Relaxed structures from a DFT study of P at the Σ3 (112)[1-10] symmetric tilt grain boundary in fcc Cu

They can include metastable forms and reference structures, such as a clean host or a free molecule. Learned potentials proposed many of the starting structures, and made any amorphous part.

A periodic cell (231 Cu and 1 P atoms), relaxed in r2SCAN with the first 20 atoms held:
232
Lattice="5.0567 6.1932 0 -5.0567 6.1932 0 0 0 42.5377" pbc="T T T"
Cu 0 0.061 0.922
Cu -1.264 4.151 0.874
Cu 1.264 4.15 0.874
Cu -2.528 6.254 0.922
Cu 0 6.254 0.922
Cu 2.528 6.254 0.922
Cu -1.264 10.344 0.874
Cu 1.264 10.344 0.874
Cu -2.529 3.63 40.982
Cu 0 3.63 40.982
Cu 2.529 3.63 40.982
Cu 0 9.823 40.982
Cu -3.793 5.758 41.424
Cu -1.264 5.758 41.424
Cu 1.264 5.758 41.424
Cu 3.793 5.758 41.424
Cu -1.264 1.926 42.401
Cu 1.264 1.926 42.401
Cu -1.264 8.119 42.401
Cu 1.264 8.119 42.401
Cu 0.001 2.338 2.021
Cu -2.527 8.531 2.021
Cu 0.001 8.531 2.021
Cu 2.53 8.531 2.021
Cu -3.791 6.605 2.962
Cu -1.263 6.604 2.962
Cu 1.266 6.605 2.962
Cu 3.794 6.605 2.963
Cu -2.525 4.521 3.214
Cu 0.003 4.521 3.213
Cu 2.531 4.521 3.213
Cu 0.003 10.714 3.213
Cu -1.262 2.58 4.201
Cu 1.266 2.579 4.201
Cu -1.262 8.772 4.201
Cu 1.267 8.772 4.201
Cu 0.002 0.548 5.031
Cu -2.527 6.741 5.03
Cu 0.001 6.74 5.031
Cu 2.53 6.741 5.031
Cu -3.792 4.677 5.533
Cu -1.263 4.677 5.533
Cu 1.265 4.677 5.532
Cu 3.794 4.677 5.532
Cu 0 2.656 6.386
Cu -2.528 8.849 6.384
Cu 0.001 8.849 6.386
Cu 2.529 8.849 6.385
Cu -3.793 6.784 7.149
Cu -1.266 6.784 7.149
Cu 1.263 6.784 7.149
Cu 3.792 6.784 7.149
Cu -2.531 4.728 7.787
Cu -0.002 4.728 7.786
Cu 2.526 4.728 7.786
Cu -0.002 10.921 7.787
Cu -1.268 2.683 8.568
Cu 1.262 2.683 8.565
Cu -1.266 8.875 8.566
Cu 1.263 8.876 8.568
Cu -0.003 0.619 9.303
Cu -2.532 6.811 9.305
Cu -0.004 6.811 9.303
Cu 2.525 6.812 9.305
Cu -3.797 4.758 10.008
Cu -1.269 4.758 10.008
Cu 1.259 4.758 10.007
Cu 3.788 4.758 10.007
Cu -0.005 2.706 10.743
Cu -2.534 8.899 10.742
Cu -0.005 8.899 10.743
Cu 2.523 8.899 10.75
Cu -3.798 6.836 11.476
Cu -1.271 6.836 11.476
Cu 1.256 6.836 11.476
Cu 3.788 6.837 11.476
Cu -2.536 4.783 12.225
Cu -0.01 4.784 12.22
Cu 2.521 4.784 12.219
Cu -0.005 10.978 12.221
Cu -1.267 2.73 12.92
Cu 1.257 2.729 12.912
Cu -1.273 8.922 12.912
Cu 1.251 8.923 12.92
Cu 2.52 6.861 13.648
Cu -0.003 0.665 13.657
Cu -2.537 6.859 13.657
Cu -0.014 6.858 13.657
Cu 1.251 4.815 14.434
Cu 3.787 4.814 14.434
Cu -3.798 4.816 14.455
Cu -1.277 4.816 14.455
Cu 0.004 2.761 15.072
Cu -2.539 8.953 15.064
Cu -0.025 8.953 15.073
Cu 2.518 8.956 15.057
Cu -3.801 6.888 15.848
Cu -1.279 6.888 15.849
Cu 1.248 6.888 15.824
Cu 3.786 6.888 15.823
Cu -0.016 4.864 16.712
Cu 2.516 4.898 16.654
Cu -0.008 11.058 16.711
Cu -2.541 4.885 16.756
Cu -1.278 2.793 17.148
Cu 1.253 8.986 17.149
Cu 1.268 2.812 17.195
Cu -1.294 9.006 17.197
Cu -0.035 0.754 18.022
Cu 0.011 6.946 18.022
Cu -2.541 6.987 18.047
Cu 2.516 6.965 18.016
Cu 1.268 5.035 19.064
Cu 3.769 5.035 19.066
Cu -3.807 5.092 19.133
Cu -1.274 5.093 19.135
Cu -0.054 2.962 19.206
P -2.544 9.155 19.24
Cu 0.027 9.153 19.207
Cu 2.515 9.164 19.203
Cu 1.258 7.248 20.201
Cu 3.774 7.25 20.201
Cu -3.807 7.304 20.216
Cu -1.278 7.305 20.217
Cu -1.285 3.52 21.201
Cu 1.25 3.535 21.181
Cu -1.28 9.728 21.18
Cu 1.255 9.712 21.201
Cu -2.543 5.641 21.658
Cu -0.024 5.644 21.654
Cu 2.514 5.654 21.699
Cu -0.005 11.835 21.655
Cu -3.809 7.682 22.61
Cu -1.278 7.682 22.61
Cu 1.245 7.682 22.593
Cu 3.78 7.683 22.594
Cu -2.543 3.576 23.319
Cu -0.009 3.579 23.307
Cu 2.514 3.577 23.319
Cu -0.021 9.771 23.307
Cu -3.804 5.632 23.956
Cu -1.28 5.632 23.956
Cu 1.246 5.635 23.958
Cu 3.784 5.634 23.959
Cu -0.015 1.509 24.768
Cu -2.541 7.699 24.773
Cu -0.011 7.702 24.768
Cu 2.515 7.702 24.762
Cu -1.274 3.582 25.479
Cu 1.252 3.582 25.485
Cu -1.276 9.775 25.485
Cu 1.249 9.775 25.479
Cu -2.54 5.643 26.179
Cu -0.013 5.645 26.178
Cu 2.517 5.645 26.172
Cu -0.009 11.839 26.178
Cu -3.804 7.713 26.946
Cu -1.274 7.713 26.946
Cu 1.255 7.713 26.944
Cu 3.78 7.713 26.944
Cu -2.539 3.59 27.662
Cu -0.011 3.591 27.666
Cu 2.518 3.591 27.665
Cu -0.01 9.784 27.666
Cu -3.802 5.657 28.385
Cu -1.274 5.657 28.385
Cu 1.255 5.657 28.38
Cu 3.782 5.657 28.38
Cu -0.01 1.533 29.128
Cu -2.537 7.726 29.128
Cu -0.008 7.726 29.128
Cu 2.52 7.726 29.128
Cu -1.274 3.602 29.852
Cu 1.256 3.602 29.853
Cu -1.272 9.795 29.853
Cu 1.257 9.796 29.853
Cu -2.536 5.669 30.581
Cu -0.007 5.669 30.578
Cu 2.521 5.669 30.578
Cu -0.008 11.863 30.578
Cu 1.258 1.545 31.312
Cu -1.271 7.738 31.312
Cu 1.257 7.738 31.312
Cu 3.786 7.738 31.312
Cu -2.535 3.614 32.046
Cu -0.007 3.613 32.044
Cu 2.522 3.614 32.045
Cu -0.006 9.807 32.044
Cu -3.799 5.68 32.772
Cu -1.269 5.68 32.772
Cu 1.259 5.681 32.771
Cu 3.787 5.681 32.771
Cu -0.005 1.557 33.496
Cu -2.533 7.751 33.496
Cu -0.005 7.751 33.495
Cu 2.523 7.75 33.495
Cu -1.269 3.626 34.242
Cu 1.259 3.626 34.242
Cu -1.268 9.819 34.242
Cu 1.26 9.819 34.242
Cu -2.532 5.692 34.959
Cu -0.003 5.693 34.96
Cu 2.525 5.692 34.959
Cu -0.004 11.885 34.96
Cu -1.267 1.57 35.677
Cu 1.261 1.57 35.678
Cu -1.267 7.764 35.678
Cu 1.261 7.764 35.677
Cu -2.531 3.639 36.449
Cu -0.003 3.639 36.449
Cu 2.526 3.639 36.448
Cu -0.002 9.832 36.449
Cu -3.794 5.701 37.141
Cu -1.266 5.701 37.141
Cu 1.263 5.701 37.141
Cu 3.791 5.701 37.141
Cu -0.001 1.584 37.852
Cu -2.529 7.777 37.853
Cu 0 7.777 37.852
Cu 2.528 7.777 37.852
Cu -1.265 3.651 38.676
Cu 1.264 3.651 38.676
Cu -1.264 9.844 38.676
Cu 1.264 9.844 38.677
Cu -2.528 5.706 39.306
Cu 0 5.706 39.306
Cu 2.529 5.706 39.306
Cu 0 11.899 39.305
Cu -1.263 1.598 40.013
Cu 1.266 1.598 40.013
Cu -1.263 7.791 40.013
Cu 1.266 7.792 40.013

A periodic cell (232 Cu and 1 P atoms), relaxed in r2SCAN with the first 20 atoms held:
233
Lattice="5.0567 6.1932 0 -5.0567 6.1932 0 0 0 42.5377" pbc="T T T"
Cu 0 0.061 0.922
Cu -1.264 4.151 0.874
Cu 1.264 4.15 0.874
Cu -2.528 6.254 0.922
Cu 0 6.254 0.922
Cu 2.528 6.254 0.922
Cu -1.264 10.344 0.874
Cu 1.264 10.344 0.874
Cu -2.529 3.63 40.982
Cu 0 3.63 40.982
Cu 2.529 3.63 40.982
Cu 0 9.823 40.982
Cu -3.793 5.758 41.424
Cu -1.264 5.758 41.424
Cu 1.264 5.758 41.424
Cu 3.793 5.758 41.424
Cu -1.264 1.926 42.401
Cu 1.264 1.926 42.401
Cu -1.264 8.119 42.401
Cu 1.264 8.119 42.401
Cu 0.001 2.327 2.011
Cu -2.527 8.52 2.012
Cu 0.001 8.52 2.012
Cu 2.53 8.52 2.011
Cu -3.792 6.581 2.945
Cu -1.263 6.581 2.944
Cu 1.266 6.581 2.944
Cu 3.794 6.581 2.945
Cu -2.526 4.497 3.211
Cu 0.003 4.497 3.21
Cu 2.531 4.497 3.212
Cu 0.002 10.69 3.209
Cu -1.262 2.537 4.182
Cu 1.266 2.537 4.182
Cu -1.262 8.731 4.182
Cu 1.267 8.731 4.181
Cu 0.001 0.49 5.004
Cu -2.527 6.683 5.003
Cu 0.001 6.684 5.002
Cu 2.529 6.683 5.003
Cu -1.264 4.619 5.513
Cu 1.264 4.619 5.513
Cu -1.263 10.812 5.514
Cu 1.264 10.812 5.514
Cu 0 2.586 6.355
Cu -2.529 8.778 6.354
Cu 0 8.779 6.354
Cu 2.529 8.779 6.354
Cu -3.793 6.707 7.115
Cu -1.265 6.707 7.114
Cu 1.262 6.708 7.114
Cu 3.79 6.707 7.114
Cu -2.531 4.647 7.746
Cu -0.003 4.647 7.748
Cu 2.525 4.648 7.746
Cu -0.003 10.841 7.751
Cu -1.267 2.594 8.527
Cu 1.261 2.594 8.527
Cu -1.268 8.787 8.524
Cu 1.262 8.787 8.524
Cu -0.004 0.525 9.261
Cu -2.531 6.718 9.261
Cu -0.004 6.718 9.261
Cu 2.523 6.719 9.261
Cu -3.795 4.658 9.948
Cu -1.269 4.658 9.949
Cu 1.259 4.658 9.949
Cu 3.784 4.658 9.948
Cu -0.005 2.599 10.7
Cu -2.533 8.792 10.697
Cu -0.005 8.792 10.691
Cu 2.523 8.792 10.697
Cu -3.797 6.727 11.422
Cu -1.268 6.726 11.426
Cu 1.256 6.727 11.426
Cu 3.784 6.727 11.422
Cu -2.533 4.665 12.138
Cu -0.007 4.667 12.139
Cu 2.518 4.664 12.138
Cu -0.008 10.859 12.125
Cu -1.276 2.604 12.871
Cu 1.26 2.605 12.871
Cu -1.266 8.796 12.866
Cu 1.251 8.797 12.865
Cu -0.009 0.54 13.584
Cu -2.531 6.731 13.593
Cu -0.009 6.733 13.604
Cu 2.514 6.73 13.592
Cu -3.807 4.672 14.306
Cu -1.272 4.67 14.33
Cu 1.253 4.67 14.33
Cu 3.788 4.671 14.306
Cu -0.01 2.609 15.033
Cu -2.517 8.802 15.035
Cu 2.498 8.802 15.034
Cu -0.01 8.801 15.057
Cu -3.8 6.739 15.749
Cu 3.779 6.739 15.749
Cu -1.272 6.74 15.782
Cu 1.251 6.74 15.782
Cu -2.559 4.683 16.489
Cu -0.011 4.675 16.526
Cu 2.536 4.683 16.489
Cu -0.012 10.865 16.494
Cu -1.319 2.619 17.16
Cu 1.295 2.619 17.161
Cu -1.261 8.804 17.253
Cu 1.236 8.804 17.253
Cu -0.014 0.525 17.905
Cu -2.548 6.747 17.942
Cu 2.522 6.747 17.941
Cu -0.013 6.746 17.966
Cu 3.792 4.645 18.704
Cu -1.319 4.706 18.681
Cu 1.294 4.706 18.683
Cu 1.237 10.839 18.703
Cu -0.013 2.698 19.147
Cu -2.512 8.792 19.443
Cu 2.485 8.793 19.442
Cu -0.014 8.768 19.53
Cu -3.784 6.672 20.08
Cu -1.276 6.699 20.128
Cu 1.246 6.7 20.128
Cu 3.752 6.67 20.08
Cu -1.322 4.013 21.11
Cu 1.293 4.01 21.112
Cu -1.263 10.248 21.119
Cu 1.233 10.25 21.117
P -0.019 2.074 21.197
Cu -2.522 5.931 22.066
Cu -0.015 5.942 22.061
Cu 2.491 5.93 22.066
Cu -0.015 12.183 22.101
Cu -1.242 8.069 22.415
Cu 1.212 8.07 22.413
Cu -1.441 1.788 22.819
Cu 1.41 1.79 22.816
Cu -0.015 3.835 23.376
Cu -2.587 3.863 23.392
Cu 2.558 3.863 23.393
Cu -0.015 10.067 23.358
Cu -3.801 5.907 24.226
Cu -1.277 5.923 24.164
Cu 1.249 5.923 24.164
Cu 3.772 5.906 24.228
Cu -0.013 7.997 24.758
Cu -0.013 1.776 24.903
Cu -2.484 7.977 24.886
Cu 2.458 7.977 24.889
Cu -1.285 3.833 25.564
Cu 1.26 3.833 25.565
Cu -1.261 10.028 25.6
Cu 1.237 10.028 25.599
Cu -2.53 5.888 26.345
Cu -0.012 5.903 26.305
Cu 2.506 5.888 26.346
Cu -0.011 12.085 26.367
Cu -1.286 1.759 27.046
Cu 1.265 1.759 27.046
Cu -1.257 7.951 27.037
Cu 1.236 7.951 27.038
Cu -0.01 3.816 27.749
Cu -2.539 3.809 27.764
Cu 2.518 3.809 27.764
Cu -0.01 10.006 27.785
Cu -3.797 5.868 28.51
Cu -1.267 5.867 28.496
Cu 1.247 5.867 28.496
Cu 3.778 5.869 28.51
Cu -0.008 1.736 29.211
Cu -2.531 7.926 29.216
Cu -0.009 7.926 29.223
Cu 2.514 7.925 29.216
Cu -1.271 3.787 29.939
Cu 1.255 3.788 29.939
Cu -1.276 9.981 29.948
Cu 1.259 9.981 29.947
Cu -2.532 5.844 30.671
Cu -0.008 5.842 30.671
Cu 2.516 5.844 30.671
Cu -0.008 12.037 30.673
Cu -1.271 1.708 31.385
Cu 1.258 1.708 31.385
Cu -1.271 7.901 31.392
Cu 1.257 7.901 31.392
Cu -2.533 3.763 32.12
Cu -0.006 3.762 32.117
Cu 2.52 3.764 32.121
Cu -0.007 9.957 32.12
Cu -3.796 5.819 32.841
Cu -1.269 5.818 32.843
Cu 1.258 5.818 32.843
Cu 3.785 5.818 32.842
Cu -0.005 1.684 33.555
Cu -2.534 7.877 33.557
Cu -0.005 7.876 33.559
Cu 2.524 7.877 33.557
Cu -1.268 3.739 34.3
Cu 1.259 3.739 34.3
Cu -1.268 9.932 34.301
Cu 1.259 9.932 34.3
Cu -2.531 5.794 35.011
Cu -0.004 5.794 35.012
Cu 2.524 5.794 35.011
Cu -0.003 11.988 35.009
Cu -1.267 1.661 35.721
Cu 1.261 1.661 35.721
Cu -1.268 7.854 35.722
Cu 1.262 7.854 35.722
Cu -2.531 3.715 36.491
Cu -0.002 3.715 36.492
Cu 2.526 3.715 36.491
Cu -0.002 9.908 36.493
Cu -3.794 5.767 37.172
Cu -1.266 5.767 37.174
Cu 1.262 5.767 37.174
Cu 3.791 5.767 37.172
Cu -0.001 1.638 37.879
Cu -2.53 7.832 37.878
Cu -0.001 7.831 37.879
Cu 2.528 7.831 37.878
Cu -1.265 3.689 38.703
Cu 1.264 3.689 38.703
Cu -1.265 9.882 38.704
Cu 1.264 9.882 38.703
Cu -2.529 5.736 39.318
Cu 0 5.736 39.319
Cu 2.529 5.736 39.318
Cu 0 11.929 39.318
Cu -1.263 1.613 40.024
Cu 1.266 1.613 40.024
Cu -1.263 7.806 40.024
Cu 1.265 7.806 40.023

A slab (231 Cu and 1 P atoms), relaxed in r2SCAN with the first 20 atoms held:
232
Lattice="5.0567 6.1932 0 -5.0567 6.1932 0 0 0 54.39" pbc="T T F"
Cu -2.526 3.67 26.237
Cu 0.003 3.67 26.237
Cu 2.531 3.67 26.237
Cu 0.003 9.863 26.237
Cu -3.79 5.796 26.675
Cu -1.262 5.796 26.675
Cu 1.267 5.796 26.675
Cu 3.795 5.796 26.675
Cu -1.262 1.969 27.656
Cu 1.267 1.969 27.656
Cu -1.262 8.162 27.656
Cu 1.267 8.162 27.656
Cu 0.003 0.103 28.703
Cu -1.262 4.193 28.675
Cu 1.267 4.193 28.675
Cu -2.526 6.297 28.703
Cu 0.003 6.297 28.703
Cu 2.531 6.297 28.703
Cu -1.262 10.386 28.675
Cu 1.267 10.386 28.675
Cu -1.276 3.771 6.471
Cu 1.252 3.771 6.471
Cu -1.276 9.964 6.471
Cu 1.252 9.964 6.471
Cu -2.54 5.797 7.099
Cu -0.012 5.797 7.099
Cu 2.516 5.797 7.1
Cu -0.012 11.991 7.099
Cu -1.277 1.648 7.755
Cu 1.252 1.648 7.755
Cu -1.277 7.841 7.755
Cu 1.252 7.841 7.755
Cu -2.541 3.699 8.554
Cu -0.012 3.699 8.555
Cu 2.516 3.699 8.554
Cu -0.012 9.893 8.554
Cu -3.805 5.8 9.267
Cu -1.276 5.8 9.267
Cu 1.252 5.8 9.267
Cu 3.78 5.8 9.267
Cu -0.011 1.663 9.986
Cu -2.54 7.856 9.986
Cu -0.011 7.856 9.986
Cu 2.517 7.856 9.986
Cu -1.274 3.732 10.724
Cu 1.254 3.732 10.724
Cu -1.274 9.925 10.724
Cu 1.254 9.925 10.724
Cu -2.537 5.797 11.454
Cu -0.009 5.797 11.454
Cu 2.519 5.797 11.454
Cu -0.009 11.99 11.454
Cu -1.273 1.666 12.179
Cu 1.256 1.666 12.179
Cu -1.273 7.86 12.179
Cu 1.256 7.859 12.179
Cu -2.537 3.73 12.913
Cu -0.009 3.73 12.913
Cu 2.52 3.73 12.913
Cu -0.009 9.923 12.913
Cu -3.8 5.795 13.645
Cu -1.272 5.795 13.645
Cu 1.256 5.795 13.645
Cu 3.785 5.795 13.645
Cu -0.007 1.664 14.372
Cu -2.535 7.857 14.371
Cu -0.007 7.857 14.371
Cu 2.522 7.857 14.372
Cu -1.27 3.727 15.102
Cu 1.258 3.727 15.102
Cu -1.27 9.92 15.102
Cu 1.259 9.92 15.102
Cu -2.533 5.79 15.834
Cu -0.005 5.79 15.834
Cu 2.523 5.79 15.833
Cu -0.005 11.983 15.833
Cu -1.269 1.661 16.56
Cu 1.26 1.661 16.56
Cu -1.269 7.854 16.56
Cu 1.26 7.854 16.56
Cu -2.533 3.724 17.296
Cu -0.004 3.724 17.296
Cu 2.524 3.724 17.296
Cu -0.004 9.917 17.296
Cu -3.796 5.785 18.023
Cu -1.267 5.785 18.023
Cu 1.261 5.786 18.023
Cu 3.79 5.786 18.023
Cu -0.002 1.657 18.746
Cu -2.53 7.851 18.746
Cu -0.002 7.851 18.746
Cu 2.526 7.851 18.746
Cu -1.266 3.72 19.495
Cu 1.263 3.72 19.495
Cu -1.266 9.914 19.495
Cu 1.263 9.914 19.495
Cu -2.53 5.781 20.211
Cu -0.001 5.781 20.211
Cu 2.527 5.781 20.21
Cu -0.001 11.975 20.21
Cu -1.265 1.654 20.929
Cu 1.264 1.654 20.929
Cu -1.265 7.848 20.929
Cu 1.264 7.847 20.929
Cu -2.528 3.716 21.702
Cu 0 3.716 21.702
Cu 2.528 3.715 21.702
Cu 0 9.909 21.702
Cu -3.792 5.773 22.392
Cu -1.263 5.773 22.392
Cu 1.265 5.773 22.392
Cu 3.794 5.773 22.392
Cu 0.002 1.651 23.104
Cu -2.526 7.844 23.105
Cu 0.002 7.844 23.104
Cu 2.53 7.844 23.104
Cu -1.262 3.711 23.931
Cu 1.266 3.71 23.931
Cu -1.262 9.904 23.93
Cu 1.266 9.904 23.931
Cu -2.526 5.762 24.556
Cu 0.003 5.762 24.555
Cu 2.531 5.762 24.555
Cu 0.003 11.955 24.556
Cu -1.26 1.648 25.265
Cu 1.268 1.648 25.266
Cu -1.26 7.841 25.266
Cu 1.268 7.841 25.266
Cu 0.004 2.363 29.819
Cu -2.524 8.557 29.82
Cu 0.004 8.557 29.82
Cu 2.532 8.556 29.819
Cu -3.789 6.604 30.742
Cu -1.26 6.605 30.742
Cu 1.268 6.605 30.742
Cu 3.797 6.604 30.741
Cu -2.524 4.521 31.043
Cu 0.005 4.52 31.043
Cu 2.533 4.52 31.045
Cu 0.005 10.714 31.044
Cu -1.26 2.55 32.006
Cu 1.268 2.55 32.007
Cu -1.259 8.743 32.007
Cu 1.269 8.743 32.007
Cu 0.004 0.494 32.819
Cu -2.525 6.688 32.82
Cu 0.004 6.688 32.82
Cu 2.532 6.688 32.819
Cu -1.261 4.624 33.358
Cu 1.267 4.624 33.36
Cu -1.261 10.817 33.362
Cu 1.267 10.817 33.36
Cu 0.002 2.586 34.196
Cu -2.526 8.78 34.195
Cu 0.003 8.78 34.195
Cu 2.532 8.78 34.196
Cu 3.795 6.708 34.949
Cu -3.791 6.708 34.952
Cu -1.262 6.708 34.951
Cu 1.267 6.709 34.952
Cu -2.528 4.648 35.603
Cu 0 4.647 35.603
Cu 2.528 4.647 35.604
Cu 0.001 10.84 35.605
Cu -1.264 2.592 36.385
Cu 1.263 2.592 36.381
Cu -1.264 8.784 36.38
Cu 1.265 8.785 36.382
Cu -0.004 0.524 37.116
Cu -2.53 6.717 37.118
Cu 0 6.717 37.117
Cu 2.529 6.717 37.116
Cu -3.796 4.657 37.816
Cu -1.266 4.657 37.817
Cu 1.263 4.657 37.817
Cu 3.79 4.656 37.817
Cu -0.001 2.595 38.572
Cu -2.53 8.79 38.568
Cu -0.003 8.791 38.568
Cu 2.525 8.789 38.571
Cu -3.8 6.724 39.296
Cu -1.267 6.726 39.296
Cu 1.266 6.725 39.296
Cu 3.79 6.724 39.303
Cu -2.534 4.662 40.014
Cu -0.002 4.662 40.014
Cu 2.526 4.662 40.019
Cu -0.005 10.856 40.019
Cu -1.269 2.599 40.756
Cu 1.259 2.6 40.757
Cu -1.268 8.798 40.759
Cu 1.259 8.793 40.757
Cu -0.008 0.537 41.492
Cu -2.539 6.729 41.471
Cu 0 6.729 41.471
Cu 2.525 6.73 41.492
Cu -3.799 4.667 42.213
Cu -1.27 4.664 42.203
Cu 1.259 4.667 42.213
Cu 3.787 4.674 42.221
Cu -0.01 2.606 42.949
Cu -2.539 8.796 42.946
Cu -0.002 8.795 42.946
Cu 2.525 8.798 42.949
Cu -1.272 6.731 43.634
Cu -3.799 6.729 43.676
Cu 1.257 6.73 43.676
Cu 3.785 6.75 43.701
Cu -2.529 4.663 44.407
Cu -0.014 4.664 44.408
Cu 2.521 4.669 44.408
Cu -0.007 10.863 44.409
Cu 1.252 2.603 45.128
Cu -1.273 8.811 45.116
Cu 1.259 8.797 45.13
Cu -1.273 2.646 45.161
Cu -2.522 6.696 45.809
Cu -0.026 6.697 45.81
Cu 0.008 0.512 45.863
Cu 2.502 6.705 45.863
Cu 1.278 4.614 46.617
Cu 3.783 4.664 46.64
Cu 1.231 10.807 46.617
Cu -1.275 4.708 46.762
Cu -0.002 2.589 47.304
Cu -2.524 8.79 47.306
Cu -0.026 8.79 47.305
Cu 2.509 8.783 47.305
Cu -3.732 6.729 47.941
Cu 1.184 6.731 47.941
Cu 3.782 6.763 47.935
P -1.275 6.869 47.891
